Relaxed structures from a DFT study of the reaction NH3* → NH2* + H* on Mo(110) precovered with 10.7 F per nm²

They can include metastable forms and reference structures, such as a clean host or a free molecule. Learned potentials proposed many of the starting structures, and made any amorphous part.

A slab (F12Mo64), relaxed in rev-vdW-DF2 with the first 32 atoms held:
76
Lattice="10.9074 0 0 -3.6358 10.2836 0 0 0 22.5" pbc="T T F"
Mo 0 0 6
Mo 2.727 0 6
Mo 5.454 0 6
Mo 8.181 0 6
Mo -0.909 2.571 6
Mo 1.818 2.571 6
Mo 4.545 2.571 6
Mo 7.272 2.571 6
Mo -1.818 5.142 6
Mo 0.909 5.142 6
Mo 3.636 5.142 6
Mo 6.363 5.142 6
Mo -2.727 7.713 6
Mo 0 7.713 6
Mo 2.727 7.713 6
Mo 5.454 7.713 6
Mo 0.909 1.285 8.226
Mo 3.636 1.285 8.226
Mo 6.363 1.285 8.226
Mo 9.089 1.285 8.226
Mo 0 3.856 8.226
Mo 2.727 3.856 8.226
Mo 5.454 3.856 8.226
Mo 8.181 3.856 8.226
Mo -0.909 6.427 8.226
Mo 1.818 6.427 8.226
Mo 4.545 6.427 8.226
Mo 7.272 6.427 8.226
Mo -1.818 8.998 8.226
Mo 0.909 8.998 8.226
Mo 3.636 8.998 8.226
Mo 6.363 8.998 8.226
Mo -0.895 2.563 10.415
Mo 4.532 2.569 10.426
Mo -2.713 7.696 10.437
Mo 2.734 7.705 10.415
Mo 5.468 7.707 10.423
Mo 7.269 10.26 10.442
Mo 2.731 0.002 10.51
Mo 7.293 2.555 10.485
Mo -1.805 5.13 10.485
Mo 0.932 5.138 10.507
Mo 6.372 5.134 10.49
Mo 3.651 5.157 10.464
Mo -0.01 7.706 10.462
Mo 1.801 10.274 10.453
Mo 4.561 10.279 10.464
Mo 1.841 2.559 10.56
Mo 0.843 1.299 12.605
Mo 6.268 1.377 12.584
Mo 5.477 3.85 12.594
Mo 4.508 6.508 12.632
Mo 7.184 6.471 12.636
Mo 1.048 8.943 12.604
Mo 3.722 8.922 12.557
Mo 6.492 8.898 12.649
Mo 9.165 1.174 12.652
Mo 8.411 3.691 12.662
Mo -0.071 3.81 12.693
Mo 2.976 3.801 12.714
Mo -0.834 6.521 12.706
Mo 1.762 6.47 12.652
Mo -1.862 8.947 12.662
Mo 3.8 1.284 12.813
F 1.975 0.281 14.047
F 7.416 0.329 14.002
F 8.447 5.48 14.021
F 6.788 3.07 14.084
F 0.351 5.456 14.119
F 3.016 5.574 14.115
F 5.745 5.567 14.08
F 0.789 2.718 14.21
F -1.236 7.836 14.314
F 0.831 10.106 14.298
F 6.257 10.202 14.272
F 3.425 2.6 14.402
